Relaxed structures from a DFT study of an O vacancy holding one H in amorphous In-W oxide (In:W = 14:1)

They can include metastable forms and reference structures, such as a clean host or a free molecule. Learned potentials proposed many of the starting structures, and made any amorphous part.

A periodic cell (HIn56O95W4, charge -1), relaxed in HSE06:
156
Lattice="12.7954 0 0 0 12.7954 0 0 0 12.7954" pbc="T T T"
O 7.2 2.353 0.239
O 1.656 1.618 0.276
O 0.179 8.34 0.337
O 8.327 12.571 0.369
O 5.089 12.765 0.358
O 9.826 10.018 0.604
O 0.373 4.801 0.728
In 1.51 9.934 0.723
O 3.868 9.959 0.693
O 4.098 2.806 1.144
In 1.308 6.649 1.145
In 11.09 8.499 1.122
In 0.387 0.304 1.278
In 5.042 4.808 1.317
O 5.519 7.059 1.327
O 11.083 0.356 1.354
In 6.752 0.712 1.418
O 9.745 6.688 1.422
In 1.9 3.341 1.472
O 7.249 4.96 1.484
O 2.897 5.266 1.666
In 8.057 10.702 1.694
O 9.54 2.915 1.847
In 11.417 3.883 1.788
O 1.923 11.609 1.813
In 7.61 7.002 1.903
In 4.295 11.598 1.991
O 2.138 8.315 2.133
In 4.234 8.397 2.14
O 0.085 2.512 2.269
O 6.372 11.696 2.516
O 11.485 10.519 2.629
O 7.846 8.891 2.706
In 7.866 3.546 2.866
O 3.539 0.398 3.135
O 11.731 8.066 3.076
O 6.631 1.844 3.208
In 4.449 2.264 3.32
O 8.887 11.962 3.303
In 10.782 12.67 3.344
O 0.178 0.078 3.436
O 5.053 4.369 3.384
O 11.42 4.925 3.519
In 10.311 6.63 3.509
O 3.953 10.015 3.473
O 2.456 3.155 3.655
In 3.036 5.225 3.772
O 1.218 6.362 3.997
O 3.827 7.194 4.012
In 1.978 12.046 4.022
O 8.332 6.535 4.11
W 11.796 9.809 4.229
O 0.868 10.032 4.229
In 0.092 1.98 4.303
In 1.981 8.27 4.28
O 10.863 1.506 4.647
In 7.469 12.517 4.637
In 8.017 8.66 4.817
O 8.27 3.697 4.899
O 10.109 8.94 4.893
In 5.283 10.235 5.009
O 5.481 12.323 4.99
O 6.033 8.281 5.084
O 11.344 11.239 5.123
In 12.624 5.529 5.233
O 1.689 1.051 5.62
O 4.599 2.257 5.558
O 0.349 3.55 5.563
In 5.099 6.533 5.571
O 10.718 6.359 5.674
O 7.382 10.562 5.661
O 12.296 8.431 5.789
O 2.948 11.499 5.829
In 2.523 3.025 5.877
In 6.584 2.956 5.908
O 3.249 4.982 5.879
O 8.032 1.173 6.123
In 8.783 5.378 6.068
O 6.326 5.075 6.33
In 4.338 0.337 6.438
O 2.215 8.809 6.4
In 10.059 1.961 6.464
O 8.818 7.71 6.715
W 10.727 8.146 6.688
O 4.657 10.246 7.041
O 10.396 3.958 7.076
O 0.545 5.615 7.265
W 2.751 10.239 7.29
O 4.35 6.892 7.441
O 11.977 1.506 7.532
O 10.601 9.711 7.5
In 1.139 0.645 7.647
In 12.492 3.708 7.684
In 6.772 10.75 7.736
O 1.683 2.954 7.822
In 2.562 5.796 7.751
O 5.855 12.669 7.876
O 6.567 2.821 8.004
O 1.419 11.312 7.952
O 8.245 5.327 8.138
O 3.303 0.799 8.201
O 11.045 7.192 8.235
In 7.646 0.964 8.344
In 5.891 4.78 8.438
O 8.456 11.779 8.373
O 6.669 8.898 8.511
O 9.498 1.891 8.633
In 7.99 7.332 8.725
O 3.197 9.643 8.942
O 3.808 4.469 9.028
In 4.777 8.123 9.002
In 10.124 10.856 9.149
In 9.572 4.007 9.183
O 2.561 6.922 9.51
In 11.446 1.264 9.639
In 2.628 2.601 9.61
In 4.713 0.154 9.694
O 11.71 3.479 9.707
O 6.236 6.482 9.655
O 11.773 11.947 9.687
O 0.933 1.028 9.782
O 9.37 8.53 9.785
O 12.268 8.792 9.975
W 11.103 7.426 10.185
O 9.961 5.865 10.252
O 5.619 11.186 10.324
O 6.883 0.851 10.367
H 5.927 4.194 10.456
In 0.97 11.841 10.646
O 12.519 6.342 10.671
O 4.305 1.988 10.753
In 1.36 8.045 10.763
O 1.811 3.944 11.02
In 3.266 5.474 10.972
O 4.74 8.403 11.04
O 9.256 11.038 11.017
In 6.545 2.75 11.125
O 8.559 3.698 11.099
O 3.099 12.278 11.089
In 12.606 4.377 11.44
O 1.877 9.95 11.385
In 4.068 10.32 11.442
In 7.282 11.827 11.447
O 10.498 1.074 11.494
In 5.72 6.772 11.826
In 8.681 9.046 11.788
O 10.51 7.808 11.893
O 2.315 6.888 12.177
In 9.202 5.527 12.254
O 7.77 7.085 12.299
In 3.555 1.159 12.528
O 12.744 11.658 12.496
In 10.56 11.969 12.5
In 9.334 2.292 12.641
O 10.782 4.135 12.564
O 7.096 10.054 12.63

A periodic cell (In56O96W4), relaxed in r2SCAN:
156
Lattice="12.7954 0 0 0 12.7954 0 0 0 12.7954" pbc="T T T"
O 1.612 1.592 0.206
O 8.322 0.018 0.283
O 6.978 2.522 0.341
O 0.247 8.276 0.257
O 5.091 12.686 0.262
O 3.935 9.938 0.633
O 0.345 4.756 0.707
In 1.547 9.896 0.656
O 9.809 10.073 0.653
In 1.355 6.579 1.13
In 11.171 8.565 1.112
O 4.092 2.645 1.18
In 5.157 4.614 1.209
O 5.546 6.939 1.179
In 0.395 0.266 1.255
O 11.097 0.323 1.354
In 6.669 0.754 1.385
In 1.899 3.286 1.448
O 7.49 5.013 1.353
O 9.783 6.83 1.418
O 2.984 5.163 1.566
In 8.033 10.723 1.707
O 9.481 2.808 1.837
In 11.365 3.783 1.761
O 1.946 11.573 1.753
In 7.636 7.044 1.926
O 2.223 8.282 2.038
In 4.326 8.36 2.023
In 4.285 11.565 1.952
O 0.093 2.47 2.268
O 6.35 11.741 2.506
O 11.596 10.463 2.558
O 7.556 8.949 2.738
In 7.836 3.556 2.862
O 3.511 0.347 3.12
O 11.861 8.02 3.053
O 6.682 1.756 3.285
In 4.477 2.186 3.338
O 5.267 4.271 3.276
O 8.88 11.912 3.305
In 10.787 12.617 3.344
O 0.198 0.051 3.435
O 11.423 4.914 3.455
In 10.334 6.651 3.475
O 3.937 9.952 3.462
O 2.525 3.148 3.638
In 3.155 5.194 3.665
O 1.326 6.349 3.845
O 3.979 7.151 3.878
In 1.979 11.967 3.986
O 8.316 6.577 4.061
In 2.125 8.27 4.186
W 11.861 9.75 4.193
O 0.945 9.996 4.212
In 0.079 1.956 4.316
O 10.845 1.484 4.628
In 7.415 12.591 4.579
In 8.015 8.71 4.84
O 10.134 8.899 4.794
O 8.365 3.652 4.888
In 5.308 10.246 4.981
O 5.407 12.337 4.965
In 12.685 5.578 5.106
O 11.381 11.212 5.055
O 6.041 8.316 5.28
O 0.362 3.583 5.514
In 5.131 6.517 5.534
O 4.605 2.285 5.56
O 10.736 6.364 5.619
O 1.696 1.089 5.661
O 7.376 10.63 5.674
O 3.321 5.028 5.79
O 12.333 8.43 5.77
In 6.617 2.942 5.908
In 2.52 3.063 5.851
O 2.841 11.519 5.884
In 8.776 5.404 6.029
O 7.984 1.193 6.151
O 6.435 5.072 6.192
In 4.271 0.362 6.425
In 10.007 2.049 6.406
O 2.33 8.753 6.355
O 8.823 7.72 6.682
W 10.749 8.123 6.666
O 4.646 10.318 7.039
O 10.352 4.03 7.067
O 0.518 5.744 7.147
W 2.772 10.2 7.295
O 10.582 9.727 7.424
O 12.001 1.599 7.478
O 4.525 6.637 7.518
In 1.065 0.539 7.609
In 12.462 3.821 7.63
In 2.547 5.636 7.734
O 1.769 3.378 7.829
In 6.718 10.79 7.784
O 5.819 12.757 7.853
O 6.565 2.928 8.063
O 8.21 5.397 8.127
O 1.442 11.266 8.099
O 3.238 0.905 8.19
O 11.014 7.178 8.226
In 5.895 4.928 8.312
In 7.618 1.038 8.393
O 6.623 8.893 8.516
O 8.384 11.82 8.471
O 9.486 1.946 8.61
In 8.023 7.395 8.732
O 3.228 9.57 8.944
In 4.753 8.035 9.004
O 3.942 4.403 9.117
In 10.096 10.841 9.114
In 9.502 4.064 9.194
O 2.607 6.861 9.449
In 11.415 1.314 9.591
In 2.569 2.565 9.564
O 11.755 11.979 9.582
In 4.725 0.232 9.672
O 0.906 1.054 9.707
O 11.652 3.539 9.665
O 6.295 6.465 9.747
O 9.401 8.627 9.756
O 12.35 8.756 9.894
W 11.126 7.441 10.198
O 5.654 11.208 10.221
O 9.919 5.909 10.336
O 6.804 0.997 10.406
In 0.961 11.782 10.52
O 12.538 6.328 10.683
O 4.309 2.079 10.782
In 1.413 7.981 10.757
In 3.231 5.346 10.914
O 1.748 3.872 11.006
O 4.682 8.362 11.048
O 9.279 11.113 11.021
O 3.104 12.302 10.998
O 8.277 3.757 11.057
In 6.276 2.947 11.21
O 1.93 9.924 11.331
In 12.536 4.345 11.44
In 4.109 10.346 11.373
In 7.284 11.926 11.397
O 10.488 1.142 11.464
In 5.898 6.928 11.815
In 8.733 9.142 11.789
O 5.167 4.85 11.889
O 10.596 7.97 11.865
O 2.438 6.795 12.152
O 7.879 7.219 12.321
In 9.085 5.47 12.363
O 12.758 11.636 12.414
In 3.524 1.103 12.513
O 10.672 4.08 12.54
In 10.593 12.017 12.456
In 9.148 2.209 12.622
O 7.1 10.164 12.608

A periodic cell (HIn56O95W4, charge +1), relaxed in r2SCAN:
156
Lattice="12.7954 0 0 0 12.7954 0 0 0 12.7954" pbc="T T T"
O 1.618 1.64 0.227
O 7.326 2.263 0.185
O 0.143 8.387 0.332
O 8.214 12.259 0.413
O 5.076 12.706 0.482
O 0.368 5.001 0.554
O 9.819 9.861 0.722
In 1.413 6.809 0.947
O 4.367 10.011 0.852
In 1.113 10.113 0.934
O 5.538 7.066 1.045
In 11.085 8.27 1.112
O 4.061 2.838 1.153
In 5.024 4.861 1.198
In 1.823 3.449 1.316
In 0.286 0.489 1.363
In 6.789 0.68 1.422
O 10.957 0.335 1.475
O 7.189 4.927 1.451
O 2.873 5.34 1.536
O 9.939 6.417 1.516
In 11.366 4.372 1.554
O 9.688 3.087 1.749
In 7.678 6.899 1.849
In 8.055 10.59 1.789
O 12.684 2.706 1.924
O 1.901 11.726 1.926
O 2.209 8.439 2.039
In 4.35 8.377 2.132
In 4.343 11.571 2.255
O 11.927 10.434 2.458
O 6.454 11.726 2.631
O 7.651 8.778 2.713
In 7.989 3.555 2.751
O 11.742 8.013 3.093
O 6.611 1.957 3.215
O 3.571 0.432 3.25
In 4.367 2.358 3.26
O 4.979 4.492 3.366
O 8.94 11.739 3.431
O 0.122 0.472 3.54
O 2.325 3.202 3.531
In 10.773 12.648 3.47
O 11.561 4.799 3.578
In 10.369 6.551 3.647
O 3.961 9.873 3.634
In 2.916 5.273 3.66
In 12.305 2.56 3.942
O 3.93 7.132 3.886
O 1.242 6.521 4.017
O 8.337 6.465 4.129
W 11.926 9.743 4.128
In 1.871 12.244 4.109
In 2.19 8.398 4.218
O 0.963 10.127 4.331
O 10.579 1.593 4.588
In 7.425 12.267 4.703
O 8.469 3.617 4.776
O 10.087 8.892 4.807
In 7.968 8.569 4.859
O 11.319 11.188 4.956
O 5.439 12.143 5.075
In 12.757 5.673 5.346
O 6.022 8.098 5.269
In 5.154 10.038 5.333
In 6.636 2.763 5.418
In 5.197 6.191 5.351
O 4.588 2.254 5.494
O 0.294 3.548 5.535
In 2.404 2.968 5.735
O 10.771 6.328 5.726
O 12.321 8.45 5.689
O 2.084 0.85 5.777
O 3.201 4.941 5.774
O 7.332 10.408 5.83
O 3.169 11.242 5.911
In 8.767 5.296 6.04
O 7.881 1.158 6.178
O 6.387 4.691 6.177
In 4.226 0.355 6.389
O 2.165 8.597 6.448
In 9.957 1.949 6.489
W 10.72 8.247 6.621
O 8.883 7.701 6.779
O 10.321 3.961 7.083
O 0.619 5.567 7.346
W 2.5 10.138 7.287
O 4.761 6.516 7.421
O 4.534 9.805 7.433
O 10.622 9.847 7.374
O 1.081 11.268 7.397
O 11.891 1.464 7.486
In 1.047 0.609 7.628
O 1.619 2.85 7.733
In 12.451 3.679 7.66
In 2.688 5.718 7.676
O 5.814 12.608 7.821
In 6.749 10.672 7.914
O 8.064 5.312 8.051
O 11.285 7.348 8.156
O 3.344 0.848 8.344
In 5.902 4.856 8.336
In 7.548 0.96 8.405
O 9.421 1.865 8.638
O 8.397 11.774 8.562
In 4.855 8.079 8.848
O 6.845 8.839 8.776
O 6.591 2.931 8.899
In 8.161 7.249 8.889
O 3.829 4.362 8.994
In 9.475 4.025 9.113
O 2.588 9.902 9.086
In 10.155 10.823 9.162
O 2.879 7.02 9.287
In 2.626 2.563 9.521
In 11.379 1.224 9.618
In 4.742 0.045 9.658
O 11.65 3.418 9.652
O 9.665 8.682 9.741
O 11.816 11.922 9.706
O 0.913 1.009 9.768
O 9.77 6.056 9.937
O 6.242 6.512 9.947
W 11.385 7.471 10.06
O 12.566 8.808 10.097
O 5.585 11.051 10.274
O 6.715 0.688 10.441
O 12.503 6.133 10.354
In 1.919 8.408 10.561
In 0.96 11.935 10.803
In 3.437 5.506 10.894
O 4.371 8.577 10.897
In 6.645 2.717 11.018
O 8.491 3.801 11.049
O 1.919 3.888 11.003
O 4.405 2.368 11.085
O 9.345 11.043 11.094
O 3.192 12.48 11.122
In 12.709 4.284 11.312
In 7.296 11.643 11.37
O 10.471 1.056 11.513
H 4.186 3.234 11.492
In 8.96 9.019 11.745
O 1.938 10.181 11.709
In 4.09 10.534 11.688
O 10.662 7.567 11.837
In 6.016 7.724 11.821
O 2.261 6.889 11.894
In 9.3 5.63 11.977
O 10.81 4.205 12.308
O 7.045 9.662 12.29
O 7.985 7.145 12.428
In 9.438 2.435 12.585
O 12.68 11.757 12.618
In 10.495 11.984 12.61
In 3.555 1.116 12.707

A periodic cell (HIn56O95W4, charge +1), relaxed in HSE06:
156
Lattice="12.7954 0 0 0 12.7954 0 0 0 12.7954" pbc="T T T"
O 7.35 2.24 0.152
O 1.623 1.638 0.271
O 0.125 8.398 0.382
O 8.193 12.228 0.426
O 0.367 4.985 0.548
O 5.067 12.759 0.536
O 9.811 9.865 0.713
O 4.32 10.04 0.849
In 1.402 6.805 0.917
In 1.134 10.109 0.909
O 5.537 7.098 1.051
In 11.065 8.284 1.133
O 4.034 2.86 1.158
In 4.987 4.888 1.214
In 1.811 3.448 1.345
In 0.285 0.477 1.372
In 6.803 0.687 1.422
O 10.966 0.31 1.486
O 7.14 4.951 1.504
O 9.941 6.443 1.538
In 11.367 4.372 1.554
O 2.838 5.349 1.56
O 9.667 3.122 1.722
In 7.692 6.91 1.829
O 12.673 2.715 1.942
In 8.122 10.618 1.858
O 1.851 11.717 1.933
O 2.208 8.418 2.026
In 4.329 8.386 2.12
In 4.379 11.579 2.264
O 11.845 10.458 2.503
O 6.482 11.731 2.64
In 7.979 3.566 2.741
O 7.733 8.774 2.71
O 11.718 8.042 3.113
O 3.57 0.419 3.246
O 6.6 1.979 3.181
In 4.351 2.359 3.248
O 4.936 4.491 3.364
O 0.13 0.489 3.548
O 2.321 3.204 3.543
O 8.953 11.786 3.468
In 10.798 12.655 3.488
O 11.558 4.804 3.572
O 3.984 9.876 3.611
In 2.902 5.278 3.679
In 10.392 6.554 3.652
In 12.298 2.569 3.95
O 3.907 7.14 3.899
O 1.231 6.513 4.061
In 1.871 12.251 4.099
O 8.377 6.468 4.162
In 2.161 8.388 4.199
W 11.907 9.766 4.15
O 0.949 10.118 4.305
O 10.592 1.595 4.608
In 7.423 12.269 4.723
O 8.431 3.634 4.758
O 10.089 8.93 4.843
In 7.982 8.546 4.859
O 11.341 11.208 4.993
O 5.448 12.126 5.094
O 6.03 8.088 5.223
In 5.161 10.021 5.309
In 6.623 2.773 5.408
In 12.757 5.662 5.381
In 5.181 6.203 5.363
O 4.593 2.228 5.476
O 0.289 3.544 5.538
In 2.4 2.958 5.732
O 10.785 6.341 5.733
O 12.31 8.47 5.704
O 2.094 0.844 5.787
O 3.186 4.926 5.787
O 7.332 10.394 5.8
O 3.163 11.243 5.897
In 8.798 5.286 6.022
O 7.872 1.173 6.172
O 6.34 4.678 6.177
In 4.231 0.344 6.39
O 2.154 8.625 6.418
In 9.969 1.928 6.505
W 10.725 8.267 6.634
O 8.899 7.731 6.787
O 10.327 3.939 7.076
W 2.527 10.131 7.272
O 0.634 5.529 7.364
O 4.761 6.519 7.422
O 4.536 9.797 7.389
O 10.648 9.845 7.408
O 11.897 1.454 7.502
O 1.139 11.28 7.459
In 1.055 0.608 7.631
O 1.621 2.825 7.727
In 12.459 3.656 7.67
In 2.701 5.689 7.693
O 5.821 12.581 7.83
In 6.783 10.668 7.867
O 8.075 5.317 8.007
O 11.278 7.352 8.159
In 5.91 4.854 8.325
O 3.387 0.866 8.357
In 7.549 0.948 8.399
O 8.419 11.773 8.506
O 9.417 1.859 8.63
O 6.831 8.845 8.721
In 4.856 8.079 8.844
O 6.619 2.938 8.906
In 8.153 7.257 8.862
O 3.849 4.349 8.983
In 9.465 4.026 9.089
O 2.639 9.825 9.051
In 10.146 10.836 9.173
O 2.9 6.985 9.293
In 2.651 2.572 9.501
In 11.38 1.227 9.624
In 4.747 0.028 9.667
O 11.647 3.41 9.652
O 9.659 8.687 9.749
O 11.791 11.935 9.734
O 0.923 0.989 9.758
O 9.75 6.066 9.91
O 6.289 6.529 9.914
W 11.366 7.476 10.053
O 12.569 8.777 10.09
O 5.561 11.057 10.32
O 6.727 0.662 10.428
O 12.445 6.126 10.359
In 1.92 8.387 10.524
In 0.95 11.95 10.813
In 3.442 5.493 10.924
O 4.378 8.55 10.896
In 6.668 2.688 11.001
O 8.502 3.804 11.03
O 1.903 3.885 10.953
O 4.429 2.369 11.098
O 9.327 11.054 11.097
O 3.196 12.479 11.143
In 12.711 4.292 11.303
In 7.277 11.616 11.396
O 10.476 1.078 11.523
H 4.223 3.237 11.495
In 8.96 9.018 11.749
O 1.918 10.169 11.67
In 4.063 10.503 11.676
O 10.651 7.577 11.832
In 6.025 7.691 11.804
In 9.314 5.641 11.935
O 2.201 6.876 11.858
O 7.038 9.609 12.213
O 10.811 4.232 12.309
O 7.99 7.115 12.431
In 9.444 2.469 12.565
O 12.677 11.762 12.612
In 10.494 12.004 12.597
In 3.552 1.133 12.707

A periodic cell (HIn56O95W4, charge +1), relaxed in r2SCAN:
156
Lattice="12.7954 0 0 0 12.7954 0 0 0 12.7954" pbc="T T T"
O 8.265 0.288 0.189
O 1.546 1.581 0.153
O 0.168 8.368 0.242
O 6.555 2.732 0.26
O 5.087 12.7 0.255
O 3.914 9.966 0.646
O 9.75 10.158 0.623
H 2.871 5.836 0.735
In 1.545 9.944 0.668
O 0.35 4.793 0.842
In 5.288 4.383 1.017
In 11.086 8.672 1.138
In 0.378 0.258 1.243
O 3.939 2.586 1.175
O 11.076 0.241 1.306
In 6.628 0.9 1.334
O 7.6 5.05 1.314
O 5.566 6.967 1.286
In 1.846 3.274 1.417
O 3.132 5.137 1.444
In 0.838 6.763 1.548
O 9.708 6.982 1.489
O 9.507 2.744 1.775
In 11.379 3.773 1.785
In 8.023 10.724 1.795
O 1.954 11.611 1.774
In 7.594 7.092 1.969
In 4.29 8.371 2.009
In 4.334 11.582 1.967
O 2.181 8.323 2.076
O 0.067 2.414 2.286
O 6.406 11.898 2.489
O 11.486 10.382 2.633
In 7.952 3.62 2.789
O 7.514 8.989 2.848
O 12.047 7.868 2.891
O 3.522 0.322 3.166
O 5.252 4.238 3.17
O 6.689 1.878 3.304
In 4.384 2.187 3.287
In 10.782 12.594 3.304
O 0.16 0 3.442
O 11.398 4.941 3.444
O 8.905 11.856 3.395
In 10.349 6.719 3.49
O 3.989 9.961 3.464
O 2.501 3.241 3.591
In 3.276 5.219 3.594
O 1.362 6.301 3.739
O 3.992 7.177 3.928
In 1.976 11.949 3.993
O 8.326 6.573 4.122
In 2.156 8.265 4.226
O 0.957 9.975 4.201
In 0.043 1.9 4.342
W 11.877 9.746 4.278
O 10.799 1.434 4.633
In 7.402 12.542 4.608
O 10.195 8.812 4.714
O 8.417 3.712 4.799
In 8.032 8.662 4.917
In 5.329 10.158 5.017
O 5.409 12.271 4.965
In 12.725 5.549 5.064
O 11.476 11.188 5.155
O 6.064 8.233 5.43
O 4.562 2.267 5.521
In 6.579 2.927 5.476
O 0.331 3.556 5.504
O 1.705 1.101 5.625
O 10.786 6.336 5.624
In 5.082 6.469 5.641
O 12.378 8.38 5.739
O 7.374 10.579 5.7
In 2.493 3.107 5.825
O 3.265 5.081 5.775
O 2.805 11.499 5.92
In 8.853 5.37 6.024
O 7.873 1.303 6.148
O 6.278 4.855 6.249
In 4.267 0.333 6.395
In 10.017 1.999 6.435
O 2.345 8.728 6.37
O 8.912 7.709 6.734
W 10.814 8.05 6.722
O 10.351 3.989 7.063
O 0.52 5.733 7.112
O 4.651 10.315 7.059
W 2.786 10.164 7.333
O 10.66 9.684 7.406
O 12.029 1.566 7.456
In 1.122 0.523 7.589
In 12.457 3.817 7.631
O 4.467 6.609 7.625
O 1.768 3.376 7.832
In 2.505 5.64 7.823
In 6.714 10.743 7.837
O 5.817 12.742 7.842
O 8.192 5.347 8.048
O 3.245 0.892 8.159
O 1.467 11.237 8.161
O 11.104 7.144 8.267
O 8.435 11.798 8.315
In 7.61 0.997 8.375
In 5.854 4.854 8.364
O 9.494 1.887 8.59
O 6.684 8.826 8.551
O 6.642 2.983 8.833
In 8.062 7.291 8.819
O 3.261 9.496 8.954
In 4.834 8.005 9.086
In 10.064 10.794 9.1
In 9.468 4.021 9.195
O 3.887 4.411 9.21
In 11.476 1.283 9.555
In 2.576 2.569 9.578
O 2.434 6.795 9.617
In 4.688 0.138 9.654
O 0.921 1.013 9.684
O 11.643 3.541 9.662
O 11.713 11.915 9.669
O 6.321 6.368 9.796
O 9.408 8.644 9.757
O 12.269 8.782 9.993
O 5.629 11.098 10.2
O 9.766 5.957 10.275
W 11.082 7.459 10.265
O 6.814 0.779 10.374
In 0.964 11.709 10.489
O 4.297 1.996 10.752
O 12.435 6.308 10.786
In 6.412 2.749 10.935
In 3.201 5.38 11.025
In 1.311 7.888 11.011
O 9.192 11.108 11.005
O 3.084 12.226 10.99
O 1.742 3.852 11.071
O 4.675 8.266 11.123
O 8.422 3.637 11.153
O 1.929 9.846 11.346
In 4.079 10.26 11.365
O 10.683 1.132 11.465
In 12.547 4.315 11.477
In 7.204 11.882 11.49
In 8.641 9.133 11.802
In 5.78 6.707 11.897
O 10.497 7.932 11.927
O 7.788 7.216 12.295
In 10.655 11.969 12.34
In 9.054 5.496 12.354
O 0.006 11.57 12.424
In 3.47 1.059 12.474
O 2.28 6.654 12.466
In 9.315 2.192 12.555
O 10.712 4.158 12.574
O 7.066 10.19 12.723

A periodic cell (HIn56O95W4, charge +1), relaxed in HSE06:
156
Lattice="12.7954 0 0 0 12.7954 0 0 0 12.7954" pbc="T T T"
O 8.241 0.346 0.139
O 1.534 1.57 0.189
O 6.48 2.759 0.242
O 0.17 8.386 0.284
O 5.04 12.739 0.295
O 9.767 10.172 0.629
H 2.863 5.838 0.739
In 1.587 9.92 0.679
O 3.92 9.967 0.655
O 0.349 4.797 0.85
In 5.23 4.379 1.002
In 0.381 0.231 1.244
O 3.885 2.607 1.172
In 11.095 8.694 1.168
O 11.087 0.221 1.306
In 6.62 0.913 1.305
O 7.637 5.062 1.31
O 5.598 7.018 1.291
In 1.816 3.273 1.439
O 3.107 5.159 1.454
In 0.852 6.762 1.533
O 9.716 7.057 1.53
O 9.514 2.758 1.755
In 11.376 3.798 1.792
In 8.032 10.715 1.807
O 1.939 11.587 1.784
In 7.618 7.094 1.97
In 4.306 8.374 2.036
In 4.354 11.587 1.976
O 2.206 8.301 2.082
O 0.043 2.436 2.311
O 6.43 11.914 2.459
O 11.447 10.392 2.686
In 7.946 3.612 2.757
O 12.056 7.903 2.929
O 7.542 8.987 2.855
O 5.212 4.246 3.14
O 3.528 0.313 3.174
O 6.666 1.907 3.249
In 4.365 2.191 3.268
In 10.79 12.582 3.299
O 0.166 0.003 3.436
O 11.374 4.965 3.444
O 4.058 9.967 3.437
O 8.906 11.884 3.388
In 10.363 6.754 3.506
O 2.497 3.248 3.594
In 3.269 5.22 3.603
O 1.342 6.286 3.739
O 3.966 7.173 3.961
In 1.974 11.948 3.986
O 8.354 6.586 4.141
In 2.117 8.232 4.221
O 0.96 9.962 4.193
In 0.028 1.888 4.348
W 11.886 9.747 4.309
In 7.412 12.542 4.601
O 10.802 1.393 4.661
O 8.35 3.756 4.766
O 10.203 8.829 4.76
In 8.034 8.644 4.919
In 5.341 10.151 5.017
O 5.441 12.261 4.971
In 12.714 5.527 5.064
O 11.518 11.178 5.193
O 6.063 8.222 5.417
O 4.562 2.251 5.5
In 6.559 2.946 5.464
O 0.319 3.543 5.498
O 1.684 1.11 5.631
O 10.802 6.348 5.638
In 5.059 6.478 5.671
O 7.384 10.569 5.687
In 2.484 3.101 5.818
O 3.245 5.071 5.782
O 12.373 8.397 5.774
O 2.829 11.509 5.891
In 8.906 5.352 6.01
O 7.864 1.32 6.135
O 6.203 4.834 6.289
O 2.348 8.756 6.339
In 4.291 0.324 6.388
In 10.033 1.959 6.459
O 8.921 7.73 6.739
W 10.809 8.066 6.739
O 10.36 3.951 7.038
O 4.656 10.33 7.043
O 0.52 5.696 7.105
W 2.795 10.171 7.308
O 10.664 9.683 7.441
O 12.034 1.551 7.473
In 1.141 0.525 7.588
In 12.462 3.795 7.626
O 4.429 6.631 7.637
O 1.769 3.35 7.824
In 2.49 5.64 7.825
In 6.741 10.746 7.793
O 5.825 12.727 7.85
O 8.23 5.352 8.019
O 3.265 0.879 8.147
O 1.491 11.241 8.122
O 11.089 7.152 8.273
O 8.436 11.8 8.33
In 7.6 1.002 8.371
In 5.828 4.849 8.384
O 6.693 8.843 8.529
O 9.485 1.88 8.584
In 8.059 7.293 8.79
O 6.645 3.002 8.868
O 3.263 9.478 8.906
In 4.86 8.025 9.073
In 10.077 10.815 9.102
In 9.474 4.016 9.178
O 3.868 4.42 9.215
In 11.498 1.278 9.557
In 2.581 2.571 9.569
O 2.378 6.768 9.619
In 4.68 0.121 9.658
O 0.939 1.006 9.674
O 11.638 3.53 9.651
O 11.735 11.916 9.651
O 6.33 6.378 9.769
O 9.393 8.612 9.776
O 12.266 8.743 9.998
O 9.781 5.93 10.282
W 11.064 7.449 10.278
O 5.614 11.11 10.251
O 6.807 0.766 10.359
In 0.975 11.722 10.503
O 4.282 1.977 10.74
O 12.409 6.303 10.8
In 6.423 2.722 10.942
In 3.158 5.383 11.018
In 1.294 7.89 10.999
O 9.226 11.094 11.006
O 3.075 12.219 10.995
O 1.72 3.842 11.057
O 4.684 8.264 11.102
O 8.443 3.603 11.157
O 1.933 9.834 11.353
In 4.078 10.253 11.385
O 10.707 1.111 11.457
In 12.536 4.323 11.467
In 7.246 11.875 11.461
In 8.664 9.12 11.822
In 5.782 6.715 11.9
O 10.511 7.941 11.933
In 9.02 5.447 12.321
O 7.801 7.194 12.277
In 10.681 11.957 12.339
O 0.01 11.581 12.409
In 3.448 1.077 12.469
In 9.368 2.183 12.547
O 2.248 6.656 12.451
O 10.721 4.167 12.579
O 7.114 10.211 12.716
